Relaxed point defects in YCuO2 (P63/mmc)

Each is one defect in a periodic cell, named by the atoms that it adds and removes. Nearby atoms may have rearranged, and its site needn't be the most stable one. Unless it was free, the lattice is the bulk crystal's, which may come from another functional.

O in place of one Cu atom (Cu17O37Y18, charge -3), relaxed in r2SCAN:
72
Lattice="10.5989 0 0 5.2995 9.1789 0 0 0 11.3298" pbc="T T T"
Y 5.304 3.098 0.076
Y 10.604 6.149 0.146
Y 10.602 0.071 0.644
O 3.526 2.049 1.026
O 7.081 2.05 1.026
O 10.603 2.228 0.975
O 8.783 5.123 1.018
O 12.424 5.124 1.019
O 5.302 5.171 1.009
O 7.248 8.088 0.98
O 13.956 8.085 0.979
O 10.601 8.24 1.014
Cu 3.586 2.026 2.836
Cu 7.015 2.035 2.836
Cu 5.299 5.195 2.829
Cu 8.712 5.228 2.834
Cu 12.494 5.242 2.834
Cu 7.244 8.027 2.826
Cu 13.962 8.013 2.825
Cu 10.596 8.239 2.834
O 5.3 9.012 2.829
O 3.515 2.053 4.647
O 7.082 2.054 4.646
O 8.779 5.115 4.649
O 12.416 5.117 4.649
O 5.297 5.17 4.649
O 10.595 2.225 4.702
O 7.244 8.093 4.672
O 13.952 8.093 4.672
O 10.597 8.239 4.655
Y 10.598 0.07 5.007
Y 10.597 6.147 5.52
Y 5.3 3.099 5.588
Y 3.518 0.03 5.747
Y 7.08 0.031 5.744
Y 8.882 3.056 5.703
Y 12.312 3.057 5.698
Y 7.061 6.168 5.754
Y 14.135 6.17 5.755
O 1.748 1.02 6.678
O 8.846 1.021 6.681
O 5.299 1.104 6.694
O 3.569 4.085 6.692
O 7.027 4.086 6.694
O 10.598 4.209 6.701
O 8.906 7.132 6.7
O 12.29 7.134 6.698
O 5.299 7.24 6.657
Cu 1.695 0.985 8.506
Cu 8.904 0.986 8.509
Cu 5.301 1.129 8.497
Cu 3.592 4.066 8.497
Cu 7.006 4.068 8.498
Cu 10.602 4.255 8.502
Cu 8.955 7.109 8.497
Cu 12.243 7.109 8.496
Cu 5.302 7.309 8.488
O 1.739 1.019 10.336
O 8.866 1.019 10.338
O 5.304 1.104 10.298
O 3.57 4.076 10.301
O 7.037 4.078 10.303
O 10.602 4.203 10.304
O 8.915 7.131 10.294
O 12.291 7.133 10.293
O 5.303 7.235 10.318
Y 3.524 0.03 11.25
Y 7.064 6.167 11.23
Y 14.141 6.166 11.227
Y 7.081 0.029 11.252
Y 8.887 3.059 11.315
Y 12.32 3.06 11.314

O in place of one Cu atom (Cu17O37Y18, charge -2, atomic moments summing to 0.9 μB), relaxed in r2SCAN:
72
Lattice="10.5989 0 0 5.2995 9.1789 0 0 0 11.3298" pbc="T T T"
Y 5.302 3.106 0.083
Y 10.602 6.151 0.133
Y 10.6 0.061 0.508
O 3.52 2.048 1.022
O 7.084 2.048 1.021
O 10.601 2.185 0.973
O 8.781 5.126 1.023
O 12.421 5.127 1.024
O 5.301 5.185 1.013
O 7.239 8.108 0.995
O 13.96 8.106 0.994
O 10.601 8.245 1.018
Cu 3.586 2.032 2.833
Cu 7.017 2.036 2.832
Cu 5.301 5.184 2.833
Cu 8.731 5.194 2.833
Cu 12.473 5.203 2.833
Cu 7.154 8.103 2.834
Cu 14.043 8.095 2.832
Cu 10.602 8.263 2.833
O 5.295 8.814 2.833
O 3.518 2.048 4.644
O 7.082 2.048 4.643
O 8.779 5.126 4.643
O 12.419 5.128 4.643
O 10.599 8.246 4.649
O 10.599 2.186 4.693
O 5.299 5.185 4.654
O 7.238 8.109 4.673
O 13.958 8.107 4.671
Y 10.598 0.062 5.158
Y 10.599 6.152 5.534
Y 5.301 3.106 5.583
Y 8.885 3.056 5.683
Y 12.315 3.056 5.681
Y 3.528 0.039 5.76
Y 7.072 0.04 5.758
Y 7.065 6.163 5.771
Y 14.134 6.163 5.772
O 1.721 1.007 6.669
O 8.879 1.004 6.669
O 5.301 1.114 6.697
O 3.564 4.083 6.691
O 7.036 4.083 6.691
O 10.6 4.198 6.691
O 8.905 7.139 6.699
O 12.296 7.14 6.698
O 5.3 7.265 6.666
Cu 1.671 0.971 8.498
Cu 8.93 0.97 8.498
Cu 5.301 1.141 8.498
Cu 3.584 4.067 8.497
Cu 7.013 4.068 8.497
Cu 10.602 4.239 8.498
Cu 8.944 7.118 8.498
Cu 12.255 7.117 8.497
Cu 5.301 7.334 8.498
O 1.723 1.005 10.328
O 8.88 1.004 10.328
O 5.301 1.113 10.299
O 3.566 4.081 10.304
O 7.038 4.083 10.303
O 10.602 4.198 10.304
O 8.905 7.138 10.297
O 12.297 7.139 10.297
O 5.301 7.265 10.331
Y 3.529 0.038 11.238
Y 7.073 0.039 11.238
Y 7.067 6.162 11.226
Y 14.135 6.161 11.223
Y 8.887 3.056 11.313
Y 12.317 3.056 11.315

Y in place of one O atom (Cu18O35Y19, charge +1), loosely relaxed in r2SCAN:
72
Lattice="10.5989 0 0 5.2995 9.1789 0 0 0 11.3298" pbc="T T T"
Y 8.788 2.987 0.014
Y 7.09 6.044 0.026
Y 8.85 9.127 0.018
Y 12.392 9.108 0.02
Y 3.562 6.069 0.183
O 14.192 8.184 0.939
O 3.577 2.004 0.998
O 7.022 1.992 1.006
O 5.392 4.985 0.968
O 7.052 8.096 0.96
O 10.611 8.063 1.021
O 8.97 4.977 1.241
O 12.048 4.9 1.263
Cu 10.621 1.681 2.332
Cu 3.524 2.11 2.816
Cu 7.062 2.146 2.82
Cu 7.745 5.169 2.841
Cu 5.239 5.271 2.812
Cu 13.303 5.399 2.809
Cu 14.257 7.606 2.782
Cu 7.01 8.01 2.775
Cu 10.612 8.101 2.837
Y 10.561 4.357 2.947
O 10.584 2.402 4.327
O 8.974 5.094 4.469
O 12.065 5.054 4.477
O 3.527 2.11 4.637
O 7.055 2.1 4.639
O 7.075 8.204 4.582
O 14.14 8.297 4.583
O 5.386 5.097 4.665
O 10.604 8.139 4.652
Y 14.137 6.179 5.425
Y 3.539 0.05 5.61
Y 7.089 0.031 5.615
Y 10.588 0.015 5.583
Y 7.073 6.165 5.624
Y 5.297 3.112 5.709
Y 8.819 3.085 5.688
Y 12.361 3.104 5.701
Y 10.607 6.19 5.877
O 1.723 1.059 6.634
O 8.888 1.069 6.645
O 3.488 4.199 6.642
O 5.291 7.195 6.604
O 5.301 1.037 6.662
O 10.578 4.085 6.735
O 7.113 4.153 6.68
O 8.792 7.201 6.692
O 12.44 7.158 6.675
Cu 5.273 7.075 8.436
Cu 5.299 0.973 8.472
Cu 1.717 1.052 8.463
Cu 8.906 1.077 8.468
Cu 10.562 3.96 8.541
Cu 7.175 4.098 8.488
Cu 3.454 4.186 8.476
Cu 8.792 7.125 8.503
Cu 12.47 7.066 8.503
O 5.311 0.929 10.283
O 1.767 1.006 10.293
O 8.861 1.018 10.291
O 7.147 4.026 10.301
O 3.473 4.084 10.314
O 5.309 6.985 10.27
O 12.414 7.026 10.332
O 8.833 7.068 10.314
O 10.582 3.936 10.358
Y 5.301 3.004 11.232
Y 10.613 6.059 11.216
Y 5.303 9.032 11.151
Y 1.817 3.011 11.318

Y in place of one O atom (Cu18O35Y19, charge +3), loosely relaxed in r2SCAN:
72
Lattice="10.5989 0 0 5.2995 9.1789 0 0 0 11.3298" pbc="T T T"
O 3.556 1.95 1.007
O 7.048 1.952 1.008
O 5.302 5.012 1.005
O 7.05 8.036 0.971
O 10.601 8.044 1.016
O 14.151 8.035 0.974
O 8.987 4.969 1.232
O 12.222 4.978 1.22
Cu 10.61 1.665 2.352
Cu 3.503 2.017 2.819
Cu 7.098 2.02 2.819
Cu 5.309 5.177 2.809
Cu 8.081 5.627 2.822
Cu 13.098 5.626 2.822
Cu 7.06 8.011 2.775
Cu 14.137 8.006 2.778
Cu 10.603 8.08 2.834
Y 10.592 4.322 2.966
O 10.596 2.443 4.327
O 9.007 5.117 4.474
O 12.187 5.12 4.476
O 3.501 2.101 4.631
O 7.095 2.102 4.632
O 5.299 5.156 4.617
O 7.066 8.189 4.573
O 14.127 8.189 4.575
O 10.598 8.149 4.652
Y 10.598 0.034 5.567
Y 3.535 0.055 5.627
Y 7.063 0.055 5.626
Y 5.299 3.095 5.638
Y 8.823 3.1 5.739
Y 12.372 3.099 5.736
Y 7.059 6.173 5.665
Y 14.139 6.174 5.666
Y 10.597 6.212 5.883
O 1.701 1.053 6.633
O 8.897 1.053 6.634
O 5.3 7.226 6.62
O 5.299 1.06 6.652
O 10.599 4.112 6.738
O 3.524 4.153 6.659
O 7.073 4.154 6.661
O 8.779 7.2 6.687
O 12.417 7.199 6.686
Cu 5.302 7.125 8.439
Cu 1.674 1.021 8.467
Cu 5.301 0.991 8.468
Cu 8.925 1.018 8.468
Cu 3.494 4.076 8.479
Cu 7.106 4.076 8.48
Cu 8.776 7.107 8.497
Cu 12.422 7.109 8.496
Cu 10.601 3.972 8.55
O 5.303 0.918 10.284
O 1.731 0.966 10.302
O 8.872 0.963 10.303
O 3.497 3.988 10.303
O 7.104 3.987 10.303
O 5.302 6.991 10.255
O 8.818 7.03 10.305
O 12.385 7.035 10.304
O 10.602 3.923 10.375
Y 10.603 6.052 11.212
Y 5.304 9.015 11.205
Y 1.819 2.963 11.31
Y 5.302 2.954 11.297
Y 8.785 2.962 11.305
Y 3.54 6.018 11.286
Y 7.065 6.018 11.291
Y 8.841 9.093 11.319
Y 12.363 9.094 11.325

Y in place of one O atom (Cu18O35Y19, charge +5), loosely relaxed in r2SCAN:
72
Lattice="10.5989 0 0 5.2995 9.1789 0 0 0 11.3298" pbc="T T T"
Y 8.833 9.164 0.029
Y 12.365 9.165 0.032
Y 3.525 6.102 0.113
Y 7.075 6.1 0.112
O 3.507 2.082 0.97
O 7.09 2.084 0.97
O 5.3 5.026 1.048
O 10.596 8.076 1.027
O 6.967 8.193 1.007
O 14.233 8.198 1.009
O 8.983 4.909 1.209
O 12.215 4.911 1.212
Cu 3.521 2.19 2.785
Cu 7.068 2.202 2.785
Cu 2.786 4.649 2.821
Cu 7.818 4.659 2.822
Cu 5.303 4.972 2.832
Cu 10.594 8.094 2.839
Cu 6.826 8.316 2.813
Cu 14.393 8.334 2.815
Y 10.6 4.598 2.938
Cu 10.646 1.079 3.099
O 10.596 2.664 4.049
O 8.956 5.125 4.429
O 12.244 5.128 4.426
O 3.54 2.078 4.592
O 7.055 2.079 4.592
O 5.301 5.084 4.606
O 6.984 8.215 4.617
O 14.217 8.22 4.619
O 10.597 8.103 4.65
Y 3.532 0.031 5.612
Y 7.069 0.032 5.609
Y 8.82 3.085 5.635
Y 12.377 3.086 5.64
Y 7.097 6.124 5.572
Y 14.104 6.128 5.567
Y 5.3 3.064 5.721
Y 5.299 9.029 5.938
Y 10.596 6.215 5.952
O 1.73 1.085 6.637
O 8.869 1.083 6.637
O 3.479 4.137 6.616
O 7.121 4.134 6.617
O 5.3 1.008 6.664
O 10.599 4.061 6.662
O 5.3 6.998 6.682
O 8.753 7.18 6.702
O 12.445 7.177 6.699
Cu 3.518 4.206 8.431
Cu 7.084 4.204 8.431
Cu 5.299 0.975 8.483
Cu 1.714 1.102 8.463
Cu 8.882 1.098 8.462
Cu 10.598 3.96 8.478
Cu 5.298 6.878 8.49
Cu 8.719 7.121 8.526
Cu 12.479 7.122 8.524
O 1.73 1.039 10.297
O 5.299 0.963 10.308
O 8.866 1.035 10.296
O 10.599 3.984 10.313
O 3.559 4.165 10.255
O 7.039 4.163 10.254
O 5.299 6.944 10.309
O 8.773 7.094 10.353
O 12.426 7.095 10.353
Y 5.299 8.986 11.002
Y 1.902 3.104 11.08
Y 8.697 3.101 11.08
Y 5.3 3.028 11.236
Y 10.599 6.122 11.157

Y in place of one O atom (Cu18O35Y19, charge +2, atomic moments summing to 0.7 μB), loosely relaxed in r2SCAN:
72
Lattice="10.5989 0 0 5.2995 9.1789 0 0 0 11.3298" pbc="T T T"
Y 7.08 6.04 0.007
Y 8.842 9.116 0.015
Y 3.54 6.044 0.106
O 3.569 1.988 1
O 7.033 1.981 1.001
O 5.351 4.993 0.992
O 7.047 8.076 0.964
O 10.607 8.059 1.018
O 14.168 8.127 0.954
O 8.981 4.968 1.235
O 12.12 4.942 1.261
Cu 10.615 1.684 2.332
Cu 3.516 2.064 2.816
Cu 7.085 2.113 2.816
Cu 5.291 5.17 2.813
Cu 7.834 5.17 2.834
Cu 13.274 5.51 2.819
Cu 7.023 8.049 2.776
Cu 14.167 7.954 2.78
Cu 10.618 8.106 2.834
Y 10.593 4.365 2.958
O 10.599 2.432 4.308
O 8.981 5.099 4.473
O 12.131 5.089 4.469
O 3.521 2.103 4.633
O 7.072 2.095 4.635
O 5.35 5.112 4.637
O 7.066 8.198 4.584
O 14.138 8.248 4.59
O 10.605 8.142 4.651
Y 14.133 6.166 5.519
Y 0.003 0.006 5.607
Y 3.535 0.047 5.608
Y 7.072 0.042 5.629
Y 7.072 6.166 5.63
Y 5.301 3.095 5.686
Y 8.832 3.087 5.694
Y 12.363 3.094 5.705
Y 10.601 6.196 5.874
O 1.718 1.056 6.635
O 8.893 1.059 6.639
O 3.503 4.178 6.648
O 5.29 7.187 6.619
O 5.297 1.04 6.658
O 10.591 4.095 6.733
O 7.102 4.151 6.665
O 8.786 7.196 6.688
O 12.435 7.168 6.679
Cu 5.278 7.078 8.448
Cu 1.703 1.044 8.466
Cu 5.295 0.975 8.47
Cu 8.913 1.047 8.467
Cu 10.588 3.972 8.543
Cu 3.468 4.142 8.478
Cu 7.146 4.097 8.481
Cu 8.784 7.118 8.5
Cu 12.452 7.08 8.5
O 5.301 0.925 10.282
O 1.751 0.993 10.298
O 8.865 0.992 10.295
O 7.128 4.02 10.3
O 3.479 4.052 10.311
O 5.292 6.983 10.278
O 12.406 7.03 10.321
O 8.822 7.056 10.312
O 10.595 3.937 10.364
Y 5.302 2.982 11.249
Y 10.606 6.061 11.211
Y 5.308 9.032 11.173
Y 1.813 2.99 11.316
Y 8.79 2.979 11.321
Y 12.369 9.109 11.328

Y in place of one O atom (Cu18O35Y19, charge +4, atomic moments summing to 0.6 μB), loosely relaxed in r2SCAN:
72
Lattice="10.5989 0 0 5.2995 9.1789 0 0 0 11.3298" pbc="T T T"
Y 3.525 6.074 0.049
Y 8.839 9.13 0.012
Y 12.362 9.129 0.017
Y 7.079 6.074 0.051
O 3.547 2.026 0.992
O 7.055 2.03 0.992
O 5.302 5.013 1.017
O 7.023 8.119 0.984
O 10.599 8.064 1.021
O 14.179 8.121 0.989
O 8.986 4.912 1.237
O 12.215 4.915 1.241
Cu 10.62 1.354 2.725
Cu 3.508 2.183 2.804
Cu 7.087 2.194 2.803
Cu 2.784 4.674 2.832
Cu 7.824 4.697 2.832
Cu 5.303 4.996 2.807
Cu 10.597 8.113 2.833
Cu 6.837 8.346 2.782
Cu 14.374 8.356 2.785
Y 10.601 4.428 2.957
O 10.596 2.546 4.228
O 8.966 5.1 4.437
O 12.233 5.101 4.432
O 3.526 2.115 4.617
O 7.068 2.116 4.616
O 5.299 5.121 4.589
O 10.596 8.144 4.644
O 7.016 8.242 4.592
O 14.181 8.245 4.593
Y 3.53 0.054 5.609
Y 7.068 0.055 5.607
Y 7.084 6.17 5.573
Y 14.114 6.172 5.57
Y 5.299 3.1 5.71
Y 8.82 3.104 5.708
Y 12.374 3.104 5.709
Y 5.299 9.124 5.777
Y 10.597 6.218 5.88
O 1.73 1.082 6.649
O 8.866 1.081 6.65
O 3.5 4.184 6.637
O 7.096 4.183 6.638
O 5.3 7.109 6.644
O 5.299 1.045 6.652
O 10.598 4.108 6.71
O 8.77 7.189 6.677
O 12.428 7.188 6.675
Cu 5.3 0.982 8.468
Cu 1.704 1.07 8.476
Cu 8.893 1.065 8.476
Cu 10.6 3.99 8.525
Cu 3.489 4.177 8.457
Cu 7.108 4.178 8.456
Cu 5.299 6.999 8.465
Cu 8.751 7.103 8.5
Cu 12.448 7.105 8.498
O 5.301 0.938 10.287
O 1.733 1.004 10.306
O 8.865 1 10.306
O 3.514 4.09 10.281
O 7.083 4.09 10.279
O 5.3 6.975 10.292
O 8.806 7.057 10.324
O 12.398 7.059 10.323
O 10.601 3.96 10.354
Y 5.301 9.007 11.131
Y 1.863 3.033 11.198
Y 5.3 2.993 11.23
Y 8.737 3.033 11.191
Y 10.603 6.086 11.205

Y in place of one Cu atom (Cu17O36Y19, charge +1, atomic moments summing to 0.8 μB), loosely relaxed in r2SCAN:
72
Lattice="10.5989 0 0 5.2995 9.1789 0 0 0 11.3298" pbc="T T T"
Y 3.517 0.02 0.038
Y 7.041 0.013 0.036
Y 8.847 3.06 0.119
Y 7.058 6.11 0.132
Y 14.127 6.133 0.056
O 3.506 2.087 1.042
O 7.013 2.062 1.03
O 5.259 5.054 1.015
O 8.897 5.1 1.018
O 12.323 5.124 1.021
O 10.575 8.142 1.023
O 14.189 8.225 1.02
O 10.681 1.922 1.094
O 6.907 8.504 1.219
Y 0.92 0.88 2.84
Cu 3.594 2.14 2.833
Cu 6.952 2.068 2.832
Cu 5.561 5.24 2.833
Cu 12.325 5.151 2.834
Cu 8.602 5.341 2.833
Cu 7.097 7.288 2.833
Cu 10.551 8.103 2.834
Cu 14.206 8.207 2.834
O 6.91 8.498 4.448
O 10.677 1.927 4.576
O 3.509 2.087 4.624
O 7.013 2.061 4.633
O 8.897 5.1 4.647
O 12.323 5.123 4.648
O 10.575 8.142 4.646
O 14.189 8.225 4.648
O 5.259 5.055 4.651
Y 8.842 3.062 5.547
Y 7.059 6.108 5.536
Y 3.516 0.021 5.63
Y 7.042 0.014 5.631
Y 14.128 6.134 5.612
Y 12.351 3.1 5.71
Y 10.575 6.136 5.748
Y 5.308 3.09 5.76
Y 10.573 0.017 5.953
O 5.269 1.009 6.68
O 1.818 1.061 6.708
O 8.757 1.091 6.69
O 10.561 4.046 6.683
O 3.51 4.12 6.69
O 7.116 4.119 6.667
O 5.33 7.088 6.682
O 8.737 7.191 6.664
O 12.389 7.174 6.683
Cu 5.257 0.995 8.498
Cu 1.871 1.069 8.499
Cu 8.719 1.127 8.497
Cu 10.542 4.025 8.497
Cu 3.502 4.122 8.498
Cu 7.139 4.141 8.5
Cu 5.362 7.043 8.498
Cu 8.692 7.196 8.499
Cu 12.398 7.184 8.498
O 5.268 1.008 10.316
O 1.817 1.061 10.29
O 8.755 1.09 10.304
O 10.561 4.047 10.311
O 3.508 4.12 10.305
O 7.116 4.119 10.333
O 5.329 7.087 10.314
O 8.736 7.19 10.334
O 12.389 7.174 10.314
Y 10.57 0.017 11.039
Y 5.305 3.089 11.236
Y 10.576 6.136 11.249
Y 12.349 3.103 11.285

Cu in place of one O atom (Cu19O35Y18, charge +3), loosely relaxed in r2SCAN:
72
Lattice="10.5989 0 0 5.2995 9.1789 0 0 0 11.3298" pbc="T T T"
Y 5.294 3.034 0.015
Y 14.113 6.114 0.009
Y 12.345 9.162 0.003
O 3.498 2.047 0.997
O 7.1 2.06 0.98
O 5.297 5.093 0.98
O 8.794 5.052 0.957
O 12.362 5.062 0.994
O 7.008 8.138 0.955
O 10.572 8.132 1.004
O 14.175 8.167 0.975
Cu 3.458 2.032 2.803
Cu 7.084 2.053 2.796
Cu 8.833 5.043 2.758
Cu 5.289 5.097 2.78
Cu 12.331 5.057 2.798
Cu 10.579 8.143 2.819
Cu 7.013 8.183 2.755
Cu 14.158 8.17 2.793
Cu 1.195 1.294 3.176
Cu 10.588 3.468 3.186
O 10.624 2.062 4.484
O 3.46 2.035 4.613
O 7.068 2.029 4.607
O 12.313 5.046 4.608
O 5.278 5.094 4.576
O 8.855 5.06 4.562
O 10.566 8.146 4.632
O 7.034 8.21 4.559
O 14.12 8.18 4.604
Y 5.291 3.053 5.596
Y 7.046 6.115 5.579
Y 14.115 6.126 5.59
Y 12.338 9.17 5.642
Y 8.783 3.044 5.696
Y 10.579 6.128 5.696
Y 8.822 9.17 5.69
Y 15.856 9.156 5.703
Y 1.778 3.069 5.818
O 7.045 4.099 6.61
O 5.297 7.121 6.608
O 8.778 7.117 6.649
O 1.725 1.002 6.711
O 5.279 1.038 6.661
O 8.825 1.023 6.686
O 3.558 4.104 6.65
O 10.557 4.06 6.707
O 12.367 7.122 6.659
Cu 7.002 4.103 8.414
Cu 5.288 7.066 8.411
Cu 1.671 1.047 8.526
Cu 5.285 1.029 8.479
Cu 8.881 1.052 8.499
Cu 10.57 3.978 8.522
Cu 3.583 4.109 8.454
Cu 8.786 7.114 8.465
Cu 12.369 7.122 8.476
O 6.986 4.084 10.225
O 5.272 7.055 10.221
O 5.289 1.013 10.3
O 8.875 1.038 10.329
O 3.573 4.092 10.266
O 8.815 7.123 10.283
O 12.361 7.127 10.297
O 1.684 1.058 10.357
O 10.593 3.975 10.353
Y 8.679 3.115 11.111
Y 5.277 9.009 11.104
Y 1.888 3.128 11.158
Y 7.048 6.099 11.281
Y 10.589 6.113 11.283
Y 8.831 9.161 11.289

Cu in place of one O atom (Cu19O35Y18, charge -3), loosely relaxed in r2SCAN:
72
Lattice="10.5989 0 0 5.2995 9.1789 0 0 0 11.3298" pbc="T T T"
Y 5.299 3.075 0.065
Y 10.598 6.131 0.23
Y 5.3 9.099 0.179
O 3.53 2.048 1.007
O 7.069 2.051 1.005
O 8.657 5.115 0.959
O 12.536 5.115 0.968
O 5.301 5.155 0.968
O 7.171 8.083 0.97
O 14.027 8.087 0.982
O 10.596 8.294 1.008
Cu 10.589 3.525 2.209
Cu 10.631 1.347 2.72
Cu 3.425 2.009 2.816
Cu 7.161 2.023 2.813
Cu 5.305 5.161 2.78
Cu 9.371 5.464 2.825
Cu 11.81 5.459 2.828
Cu 10.593 7.613 2.832
Cu 6.566 8.453 2.818
Cu 14.69 8.476 2.818
O 3.489 1.998 4.624
O 7.108 1.999 4.622
O 8.719 5.025 4.649
O 12.477 5.024 4.647
O 5.3 5.108 4.589
O 14.034 8.101 4.642
O 10.602 2.093 4.691
O 7.166 8.101 4.652
O 10.598 8.257 4.659
Y 10.6 6.095 5.434
Y 5.3 3.04 5.543
Y 5.301 9.164 5.462
Y 14.115 6.112 5.647
Y 8.855 3.049 5.676
Y 12.345 3.051 5.681
Y 7.083 6.109 5.651
Y 8.832 9.145 5.697
Y 12.37 9.143 5.687
O 1.75 0.99 6.727
O 8.851 0.989 6.722
O 5.304 1.072 6.682
O 3.598 4.036 6.664
O 7.005 4.031 6.662
O 10.599 4.122 6.704
O 5.3 7.145 6.65
O 8.879 7.089 6.67
O 12.322 7.091 6.67
Cu 1.65 1.039 8.546
Cu 8.943 1.036 8.542
Cu 5.306 1.115 8.487
Cu 3.621 4.019 8.463
Cu 6.975 4.006 8.46
Cu 10.6 4.098 8.521
Cu 8.932 7.105 8.474
Cu 12.269 7.105 8.476
Cu 5.296 7.208 8.454
O 5.302 1.083 10.292
O 3.578 4.049 10.27
O 7.016 4.046 10.265
O 10.6 4.074 10.348
O 8.907 7.147 10.279
O 12.292 7.147 10.283
O 5.293 7.207 10.266
O 1.654 1.071 10.383
O 8.941 1.066 10.38
Y 7.082 6.156 11.226
Y 14.113 6.157 11.239
Y 1.822 3.134 11.304
Y 8.775 3.133 11.292
Y 8.832 9.173 11.307
Y 12.368 9.17 11.314

Cu in place of one O atom (Cu19O35Y18, charge +2, atomic moments summing to 0.7 μB), loosely relaxed in r2SCAN:
72
Lattice="10.5989 0 0 5.2995 9.1789 0 0 0 11.3298" pbc="T T T"
O 3.534 2.039 1.001
O 7.065 2.04 0.999
O 5.299 5.097 0.971
O 8.818 5.11 0.986
O 12.381 5.113 0.988
O 7.044 8.136 0.977
O 10.598 8.139 0.996
O 14.151 8.133 0.977
Cu 10.583 1.023 2.768
Cu 3.475 2.035 2.814
Cu 7.125 2.03 2.813
Cu 5.3 5.094 2.777
Cu 8.884 5.054 2.791
Cu 12.321 5.062 2.793
Cu 10.6 8.143 2.811
Cu 6.924 8.281 2.784
Cu 14.266 8.271 2.783
Cu 10.608 3.349 3.002
O 10.598 2.048 4.5
O 3.504 2.032 4.626
O 7.094 2.03 4.624
O 5.299 5.094 4.58
O 8.861 5.075 4.597
O 12.337 5.075 4.6
O 10.599 8.14 4.623
O 7.039 8.194 4.594
O 14.157 8.195 4.594
Y 5.301 3.051 5.609
Y 3.538 6.119 5.598
Y 7.064 6.119 5.597
Y 8.838 9.174 5.649
Y 1.783 3.053 5.705
Y 8.816 3.055 5.701
Y 10.597 6.121 5.697
Y 5.301 9.171 5.727
Y 12.36 9.175 5.65
O 3.546 4.095 6.643
O 7.056 4.095 6.643
O 5.302 7.119 6.627
O 12.395 7.127 6.649
O 1.763 1.023 6.707
O 5.3 1.026 6.657
O 8.839 1.023 6.705
O 10.6 4.054 6.71
O 8.806 7.128 6.65
Cu 5.301 7.098 8.43
Cu 5.299 1.021 8.472
Cu 1.7 1.073 8.525
Cu 8.897 1.071 8.524
Cu 10.599 3.965 8.532
Cu 3.534 4.076 8.454
Cu 7.066 4.076 8.454
Cu 8.807 7.132 8.464
Cu 12.39 7.132 8.463
O 5.298 7.094 10.239
O 5.299 1.011 10.29
O 3.533 4.061 10.273
O 7.063 4.062 10.272
O 8.825 7.14 10.28
O 12.372 7.14 10.278
O 1.704 1.064 10.356
O 8.893 1.06 10.354
O 10.6 3.978 10.368
Y 5.3 9.053 11.181
Y 5.299 3.038 11.324
Y 1.858 3.099 11.273
Y 8.741 3.099 11.267
Y 3.534 6.109 11.283
Y 7.065 6.111 11.288
Y 10.599 6.122 11.266
Y 8.836 9.173 11.311
Y 12.36 9.173 11.31

Cu in place of one O atom (Cu19O35Y18, charge -2, atomic moments summing to 0.8 μB), loosely relaxed in r2SCAN:
72
Lattice="10.5989 0 0 5.2995 9.1789 0 0 0 11.3298" pbc="T T T"
Y 5.298 3.072 0.04
Y 10.598 6.127 0.148
Y 5.3 9.104 0.178
O 3.536 2.049 1.005
O 7.063 2.052 1.002
O 5.297 5.145 0.965
O 8.702 5.153 0.975
O 12.493 5.154 0.977
O 7.167 8.086 0.974
O 14.03 8.086 0.978
O 10.595 8.228 1.018
Cu 10.581 3.495 2.208
Cu 10.62 1.327 2.744
Cu 3.444 2.012 2.816
Cu 7.155 2.017 2.812
Cu 5.299 5.154 2.778
Cu 9.282 5.398 2.815
Cu 11.92 5.377 2.816
Cu 10.595 7.793 2.833
Cu 6.568 8.442 2.818
Cu 14.664 8.462 2.816
O 3.497 2.003 4.626
O 7.102 2.003 4.622
O 5.299 5.103 4.588
O 8.781 5.064 4.635
O 12.417 5.061 4.638
O 7.163 8.105 4.649
O 14.035 8.104 4.642
O 10.598 8.193 4.65
O 10.602 2.09 4.681
Y 10.6 6.097 5.532
Y 5.301 9.161 5.472
Y 5.302 3.043 5.566
Y 7.078 6.115 5.639
Y 14.124 6.118 5.64
Y 8.855 3.043 5.667
Y 12.346 3.042 5.674
Y 8.822 9.152 5.695
Y 12.38 9.151 5.688
O 5.302 7.14 6.648
O 1.751 0.995 6.723
O 8.851 0.997 6.718
O 5.302 1.053 6.676
O 3.578 4.048 6.656
O 7.027 4.047 6.655
O 10.6 4.108 6.709
O 8.866 7.098 6.676
O 12.335 7.099 6.675
Cu 1.656 1.042 8.545
Cu 8.939 1.043 8.541
Cu 5.302 1.078 8.486
Cu 3.588 4.029 8.46
Cu 7.011 4.028 8.459
Cu 10.6 4.074 8.525
Cu 8.91 7.117 8.478
Cu 12.286 7.119 8.478
Cu 5.302 7.205 8.454
O 5.3 1.059 10.296
O 3.558 4.053 10.271
O 7.035 4.056 10.27
O 8.898 7.149 10.28
O 5.297 7.206 10.269
O 12.297 7.152 10.281
O 1.66 1.074 10.385
O 8.936 1.071 10.382
O 10.601 4.065 10.35
Y 7.074 6.159 11.239
Y 14.122 6.159 11.236
Y 1.822 3.126 11.311
Y 8.775 3.127 11.298
Y 8.821 9.176 11.308
Y 12.376 9.175 11.314
